Relaxed surfaces of PtCo2Pd2 (I4/mmm)

Miller indices refer to the conventional cell with roughly a = 2.7 Å, c = 18.8 Å. A slab's termination, or an adsorbate's site, needn't be the most stable one. Unless it was free, the lattice is the bulk crystal's, which may come from another functional.

A (001) slab (2 Co, 2 Pd and 1 Pt atoms, net moment 5.2 μB), relaxed in r2SCAN:
5
Lattice="2.6851 0 0 0 2.6851 0 0 0 21.61" pbc="T T F"
Pd 0 0 7.159
Co 1.343 1.343 8.933
Pt 0 0 10.805
Co 1.343 1.343 12.677
Pd 0 0 14.451

A (001) slab with O added as an adsorbate (10 Co, 1 O, 10 Pd and 5 Pt atoms, net moment 26.9 μB), relaxed in r2SCAN with the first 15 atoms held:
26
Lattice="2.6851 5.3702 0 -5.3702 2.6851 0 0 0 21.61" pbc="T T F"
Pd 0 0 5.909
Pd -2.685 2.685 5.909
Pd 0 2.685 5.909
Pd -2.685 5.37 5.909
Pd 0 5.37 5.909
Co -1.343 1.343 7.683
Co -4.028 4.028 7.683
Co -1.343 4.028 7.683
Co 1.343 4.028 7.683
Co -1.343 6.713 7.683
Pt 0 0 9.555
Pt -2.685 2.685 9.555
Pt 0 2.685 9.555
Pt -2.685 5.37 9.555
Pt 0 5.37 9.555
Co -1.351 1.305 11.416
Co -4.065 4.036 11.416
Co -1.342 4.028 11.388
Co 1.38 4.019 11.416
Co -1.334 6.75 11.416
Pd 0 0 13.184
Pd -2.68 2.681 13.224
Pd 0.004 2.69 13.224
Pd -2.689 5.365 13.224
Pd -0.005 5.374 13.224
O -1.342 4.028 14.224
